Relaxed structures from a DFT study of disilazane adsorbed on hydroxylated α-Al2O3(0001), with 15.3 bridging OH per nm²

They can include metastable forms and reference structures, such as a clean host or a free molecule. Learned potentials proposed many of the starting structures, and made any amorphous part.

The free adsorbate (H7NSi2), relaxed in r2SCAN+rVV10:
10
H7NSi2
Si 1.551 0.144 0.077
N -0.043 -0.309 0.551
Si -1.536 -0.023 -0.263
H 1.421 1.185 -0.968
H 2.306 0.68 1.238
H 2.338 -0.99 -0.474
H -0.101 -0.915 1.358
H -2.595 0.32 0.719
H -1.325 1.105 -1.2
H -2.015 -1.198 -1.039

A slab (Al49H28NO84Si2), relaxed in r2SCAN+rVV10 with the first 35 atoms held:
164
Lattice="12.5758 0 0 -6.2879 10.891 0 0 0 28" pbc="T T F"
Al 0.001 0 5
Al 8.085 1.556 5
Al 3.594 3.112 5
Al -0.897 4.668 5
Al 7.187 6.224 5
Al 2.696 7.78 5
Al -1.796 9.335 5
O 11.002 0.59 5.137
O 1.299 1.069 5.137
O 3.871 1.453 5.137
O 6.511 2.146 5.137
O 9.383 2.625 5.137
O -0.621 3.009 5.137
O 2.019 3.702 5.137
O 4.892 4.181 5.137
O 7.464 4.565 5.137
O -2.472 5.258 5.137
O 0.401 5.737 5.137
O 2.972 6.121 5.137
O 5.612 6.814 5.137
O -4.091 7.293 5.137
O -1.519 7.677 5.137
O 1.121 8.369 5.137
O 3.994 8.848 5.137
O 6.565 9.233 5.137
O -3.37 9.925 5.137
O -0.498 10.404 5.137
O 2.074 10.789 5.137
Al 5.391 1.038 6.002
Al 0.899 2.594 6.002
Al 8.984 4.149 6.002
Al 4.492 5.705 6.002
Al 0.001 7.261 6.002
Al -4.49 8.817 6.002
Al 3.594 10.373 6.002
Al 2.696 0.52 6.281
Al 10.78 2.075 6.28
Al 6.289 3.631 6.281
Al 1.798 5.187 6.281
Al -2.694 6.742 6.281
Al 5.39 8.298 6.281
Al 0.899 9.854 6.28
O 4.274 0.065 7.282
O 6.788 0.559 7.278
O 9.597 0.933 7.278
O -0.216 1.622 7.279
O 2.298 2.115 7.277
O 5.106 2.488 7.279
O 7.868 3.177 7.281
O 10.381 3.671 7.277
O 0.615 4.045 7.278
O 3.377 4.733 7.281
O 5.891 5.226 7.278
O 8.699 5.601 7.279
O -1.114 6.289 7.281
O 1.399 6.782 7.279
O 4.208 7.156 7.279
O 6.971 7.845 7.281
O -3.092 8.339 7.28
O -0.283 8.712 7.278
O 2.479 9.4 7.28
O 4.993 9.894 7.277
O -4.774 10.268 7.28
Al 0.001 0 8.148
Al -1.794 9.334 8.147
Al 8.085 1.554 8.152
Al 3.594 3.11 8.152
Al -0.897 4.665 8.15
Al 7.186 6.222 8.151
Al 2.698 7.778 8.152
Al 5.387 1.04 8.613
Al 0.896 2.595 8.611
Al 8.979 4.149 8.611
Al 4.489 5.705 8.613
Al 0.001 7.26 8.61
Al -4.495 8.819 8.611
Al 3.59 10.373 8.611
O 8.359 0.121 9.463
O 11.184 0.479 9.463
O 1.112 0.965 9.463
O 3.867 1.673 9.466
O 6.694 2.035 9.467
O 9.196 2.52 9.465
O -0.624 3.232 9.462
O 2.204 3.589 9.466
O 4.706 4.075 9.467
O 7.463 4.79 9.465
O -2.289 5.145 9.466
O 0.214 5.631 9.465
O 2.971 6.344 9.464
O 5.797 6.702 9.468
O 8.3 7.192 9.468
O -1.52 7.899 9.461
O 1.305 8.257 9.467
O 3.807 8.743 9.465
O 6.563 9.456 9.464
O -3.191 9.809 9.483
O -0.683 10.298 9.464
Al 2.692 0.521 10.393
Al 10.779 2.074 10.388
Al 6.29 3.63 10.393
Al 1.799 5.184 10.388
Al -2.695 6.737 10.375
Al 5.387 8.296 10.39
Al 0.906 9.854 10.391
Al 12.546 0.019 10.713
Al 8.062 1.577 10.724
Al 3.572 3.132 10.725
Al -0.919 4.685 10.722
Al 7.165 6.244 10.723
Al 2.673 7.799 10.724
Al -1.803 9.351 10.711
O 6.932 0.446 11.604
H 4.828 0.6 11.645
O 9.604 1.099 11.564
O -0.424 1.541 11.623
O 2.447 1.999 11.609
H 0.326 2.159 11.643
O 5.113 2.654 11.566
O 7.662 3.098 11.629
O -2.048 3.557 11.606
O 0.621 4.209 11.566
O 3.168 4.652 11.628
O 6.04 5.114 11.609
O 8.709 5.78 11.571
O -1.314 6.213 11.622
O 1.544 6.667 11.606
H -0.547 6.812 11.635
O 4.214 7.323 11.57
O 6.763 7.767 11.626
O -2.907 8.219 11.644
H 7.501 8.398 11.637
O -0.27 8.881 11.569
O 2.274 9.322 11.626
O 5.137 9.78 11.605
O -4.782 10.45 11.585
O -2.211 10.87 11.63
H 8.416 3.711 11.656
H 3.921 5.268 11.655
H 3.028 9.935 11.651
H -1.671 3.279 12.443
H 6.417 4.836 12.447
H 1.924 6.389 12.443
H -2.417 7.837 12.381
H 7.292 0.175 12.451
H 9.777 1.335 12.475
H 2.817 1.75 12.461
H 5.276 2.881 12.482
H 0.795 4.448 12.475
H 8.852 6.054 12.477
H 4.384 7.58 12.476
H -0.114 9.142 12.477
H 5.512 9.519 12.45
H -4.706 10.805 12.474
H -3.372 9.5 13.142
N -3.452 9.713 14.137
H 3.773 1.344 14.213
H -0.898 10.471 14.3
H 6.533 9.2 14.505
H 8.047 7.356 14.694
Si -2.286 10.84 14.692
Si -4.67 8.815 14.947
H -2.368 10.87 16.174
H -4.561 9.077 16.402

A slab (Al49H28NO84Si2), relaxed in r2SCAN+rVV10 with the first 35 atoms held:
164
Lattice="12.5758 0 0 -6.2879 10.891 0 0 0 28" pbc="T T F"
Al 0.001 0 5
Al 8.085 1.556 5
Al 3.594 3.112 5
Al -0.897 4.668 5
Al 7.187 6.224 5
Al 2.696 7.78 5
Al -1.796 9.335 5
O 11.002 0.59 5.137
O 1.299 1.069 5.137
O 3.871 1.453 5.137
O 6.511 2.146 5.137
O 9.383 2.625 5.137
O -0.621 3.009 5.137
O 2.019 3.702 5.137
O 4.892 4.181 5.137
O 7.464 4.565 5.137
O -2.472 5.258 5.137
O 0.401 5.737 5.137
O 2.972 6.121 5.137
O 5.612 6.814 5.137
O -4.091 7.293 5.137
O -1.519 7.677 5.137
O 1.121 8.369 5.137
O 3.994 8.848 5.137
O 6.565 9.233 5.137
O -3.37 9.925 5.137
O -0.498 10.404 5.137
O 2.074 10.789 5.137
Al 5.391 1.038 6.002
Al 0.899 2.594 6.002
Al 8.984 4.149 6.002
Al 4.492 5.705 6.002
Al 0.001 7.261 6.002
Al -4.49 8.817 6.002
Al 3.594 10.373 6.002
Al 2.696 0.52 6.281
Al 10.779 2.074 6.28
Al 6.288 3.632 6.282
Al 1.799 5.187 6.281
Al -2.696 6.744 6.281
Al 5.391 8.298 6.282
Al 0.899 9.854 6.28
O 4.275 0.065 7.282
O 6.788 0.558 7.276
O 9.596 0.933 7.279
O -0.218 1.624 7.281
O 2.297 2.116 7.277
O 5.106 2.487 7.279
O 7.868 3.176 7.28
O 10.381 3.671 7.279
O 0.613 4.044 7.279
O 3.379 4.731 7.281
O 5.893 5.225 7.28
O 8.698 5.601 7.281
O -1.115 6.29 7.279
O 1.401 6.782 7.277
O 4.211 7.155 7.278
O 6.971 7.846 7.281
O -3.092 8.341 7.279
O -0.282 8.712 7.277
O 2.481 9.399 7.28
O 4.992 9.896 7.277
O -4.774 10.27 7.279
Al 0.002 0.001 8.15
Al 8.083 1.554 8.147
Al -0.899 4.67 8.145
Al 3.594 3.11 8.153
Al 7.186 6.226 8.16
Al 2.701 7.774 8.151
Al -1.795 9.334 8.151
Al 5.384 1.036 8.612
Al 0.894 2.597 8.612
Al 8.978 4.152 8.608
Al 4.498 5.702 8.615
Al 0.003 7.263 8.607
Al -4.495 8.823 8.614
Al 3.592 10.367 8.61
O 8.357 0.112 9.46
O 11.18 0.483 9.461
O 1.105 0.972 9.465
O 3.865 1.674 9.465
O 6.693 2.027 9.466
O 9.189 2.521 9.47
O -0.632 3.239 9.47
O 2.203 3.59 9.467
O 4.71 4.072 9.47
O 7.468 4.776 9.473
O -2.29 5.152 9.468
O 0.222 5.63 9.457
O 2.977 6.34 9.463
O 5.806 6.692 9.471
O 8.299 7.193 9.464
O -1.517 7.907 9.455
O 1.311 8.25 9.465
O 3.814 8.739 9.465
O 6.562 9.462 9.463
O -3.189 9.815 9.48
O -0.681 10.296 9.465
Al 2.687 0.523 10.396
Al 10.768 2.078 10.373
Al 6.293 3.623 10.396
Al 1.806 5.183 10.387
Al -2.693 6.769 10.377
Al 5.404 8.29 10.391
Al 0.906 9.834 10.39
Al 12.538 0.03 10.718
Al 8.046 1.536 10.715
Al 3.575 3.13 10.725
Al -0.906 4.708 10.707
Al 7.195 6.227 10.743
Al 2.687 7.791 10.723
Al -1.8 9.36 10.722
O 6.926 0.417 11.603
H 4.82 0.617 11.646
O 9.605 1.113 11.552
O -0.449 1.569 11.617
O 2.443 2.006 11.606
H 0.307 2.18 11.642
O 5.116 2.65 11.567
O 7.648 3.042 11.648
O 10.476 3.62 11.618
O 0.612 4.209 11.569
O 3.172 4.65 11.627
O 6.069 5.097 11.619
O 8.743 5.898 11.625
O -1.299 6.232 11.6
O 1.554 6.662 11.604
H -0.545 6.844 11.629
O 4.226 7.315 11.569
O 6.77 7.764 11.614
O -2.929 8.254 11.621
H 7.526 8.372 11.642
O -0.266 8.866 11.562
O 2.282 9.312 11.624
O 5.136 9.782 11.608
H 3.044 9.915 11.644
O -4.791 10.469 11.581
O -2.212 10.88 11.63
H 8.482 3.525 11.663
H 3.92 5.271 11.655
H 9.167 5.079 11.895
H 1.931 6.388 12.443
H -2.585 7.786 12.389
H 5.52 9.519 12.45
H 7.276 0.152 12.456
H 9.802 1.263 12.476
H 2.8 1.757 12.464
H 5.271 2.882 12.483
H -1.722 3.324 12.451
H 0.78 4.468 12.474
H 6.44 4.847 12.469
H 4.403 7.566 12.475
H -0.112 9.102 12.478
H -4.692 10.785 12.483
H -3.407 9.47 13.165
N -3.518 9.755 14.139
H 3.793 1.359 14.176
H -0.942 10.429 14.291
H 6.438 9.384 14.412
Si -2.315 10.854 14.674
H 7.845 7.508 14.9
Si -4.811 8.988 14.973
H 3.891 0.025 16.155
H -4.769 9.428 16.388

A slab (Al49H28NO84Si2), relaxed in r2SCAN+rVV10 with the first 35 atoms held:
164
Lattice="12.5758 0 0 -6.2879 10.891 0 0 0 28" pbc="T T F"
Al 0.001 0 5
Al 8.085 1.556 5
Al 3.594 3.112 5
Al -0.897 4.668 5
Al 7.187 6.224 5
Al 2.696 7.78 5
Al -1.796 9.335 5
O 11.002 0.59 5.137
O 1.299 1.069 5.137
O 3.871 1.453 5.137
O 6.511 2.146 5.137
O 9.383 2.625 5.137
O -0.621 3.009 5.137
O 2.019 3.702 5.137
O 4.892 4.181 5.137
O 7.464 4.565 5.137
O -2.472 5.258 5.137
O 0.401 5.737 5.137
O 2.972 6.121 5.137
O 5.612 6.814 5.137
O -4.091 7.293 5.137
O -1.519 7.677 5.137
O 1.121 8.369 5.137
O 3.994 8.848 5.137
O 6.565 9.233 5.137
O -3.37 9.925 5.137
O -0.498 10.404 5.137
O 2.074 10.789 5.137
Al 5.391 1.038 6.002
Al 0.899 2.594 6.002
Al 8.984 4.149 6.002
Al 4.492 5.705 6.002
Al 0.001 7.261 6.002
Al -4.49 8.817 6.002
Al 3.594 10.373 6.002
Al 2.696 0.519 6.281
Al 10.78 2.075 6.281
Al 6.289 3.631 6.281
Al 1.797 5.188 6.281
Al -2.695 6.743 6.281
Al 5.39 8.298 6.282
Al 0.899 9.854 6.281
O 4.275 0.066 7.281
O 6.789 0.559 7.278
O 9.598 0.933 7.279
O -0.216 1.622 7.281
O 2.297 2.116 7.28
O 5.107 2.489 7.278
O 7.869 3.177 7.28
O 10.382 3.671 7.277
O 0.616 4.044 7.28
O 3.375 4.732 7.282
O 5.889 5.227 7.278
O 8.698 5.601 7.278
O -1.114 6.289 7.279
O 1.399 6.783 7.278
O 4.207 7.155 7.28
O 6.97 7.845 7.281
O -3.093 8.339 7.277
O -0.283 8.712 7.279
O 2.479 9.4 7.281
O 4.992 9.894 7.279
O -4.775 10.269 7.279
Al 3.596 3.11 8.147
Al -0.898 4.668 8.148
Al 8.087 1.554 8.152
Al 7.187 6.222 8.152
Al 2.696 7.778 8.153
Al -1.795 9.333 8.15
Al -6.288 10.89 8.152
Al 5.391 1.037 8.61
Al 0.894 2.596 8.611
Al 8.979 4.15 8.611
Al 4.489 5.708 8.613
Al -0.002 7.263 8.611
Al -4.495 8.816 8.611
Al 3.591 10.373 8.613
O 8.36 0.121 9.464
O 11.187 0.479 9.468
O 1.114 0.968 9.468
O 3.869 1.676 9.461
O 6.695 2.034 9.467
O 9.197 2.52 9.465
O -0.623 3.232 9.465
O 2.199 3.586 9.483
O 4.706 4.075 9.464
O 7.461 4.789 9.463
O -2.29 5.147 9.463
O 0.213 5.633 9.463
O 2.969 6.341 9.466
O 5.796 6.703 9.467
O 8.298 7.188 9.465
O -1.522 7.9 9.462
O 1.306 8.257 9.466
O 3.808 8.742 9.467
O 6.565 9.458 9.465
O -3.188 9.813 9.466
O -0.684 10.298 9.466
Al 2.695 0.514 10.375
Al 10.777 2.073 10.391
Al 6.296 3.631 10.391
Al 1.793 5.189 10.393
Al -2.696 6.742 10.388
Al 5.391 8.298 10.393
Al 0.901 9.852 10.388
Al 12.555 0.02 10.723
Al 8.063 1.576 10.725
Al 3.586 3.128 10.711
Al -0.928 4.687 10.713
Al 7.164 6.245 10.724
Al 2.674 7.8 10.725
Al -1.818 9.353 10.722
O 6.934 0.444 11.606
H 4.842 0.589 11.636
O 9.603 1.099 11.57
O -0.423 1.544 11.626
O 2.482 1.996 11.645
H 0.315 2.174 11.638
O 5.12 2.657 11.568
O 7.664 3.098 11.626
O -2.049 3.557 11.605
O 0.608 4.228 11.585
O 3.179 4.647 11.63
O 6.034 5.114 11.603
H 3.929 5.268 11.645
O 8.706 5.767 11.565
O -1.323 6.209 11.623
O 1.548 6.667 11.609
H -0.573 6.827 11.643
O 4.215 7.321 11.567
O 6.764 7.766 11.629
O -2.947 8.225 11.606
O -0.277 8.877 11.566
O 2.27 9.32 11.628
O 5.141 9.782 11.609
O -4.765 10.448 11.571
O -2.212 10.881 11.622
H 8.418 3.712 11.651
H 7.518 8.379 11.656
H 3.022 9.936 11.655
H 7.314 0.166 12.443
H 2.97 1.615 12.383
H -2.569 7.947 12.443
H 5.519 9.504 12.447
H 9.774 1.356 12.476
H 5.277 2.917 12.477
H -1.673 3.295 12.45
H 0.683 4.582 12.475
H 6.393 4.843 12.451
H 8.878 6.004 12.475
H 1.918 6.419 12.461
H 4.377 7.548 12.482
H -0.103 9.116 12.475
H -4.622 10.722 12.477
H 2.015 3.285 13.141
N 1.931 3.501 14.135
H 2.878 6.019 14.209
H 4.488 4.248 14.303
H -0.656 2.974 14.503
H 0.866 1.138 14.698
Si 3.101 4.624 14.69
Si 0.717 2.598 14.946
H 3.015 4.657 16.172
H 0.825 2.864 16.4

The free adsorbate (H7NSi2), relaxed in r2SCAN+rVV10:
10
H7NSi2
Si -1.194 -0.983 0.223
N 0.05 -0.128 -0.61
Si 1.18 1.024 -0.005
H -1.044 -0.687 1.665
H -2.553 -0.574 -0.22
H -1.083 -2.447 -0.002
H 0.094 -0.294 -1.607
H 0.923 2.396 -0.518
H 1.061 1.03 1.47
H 2.567 0.664 -0.396
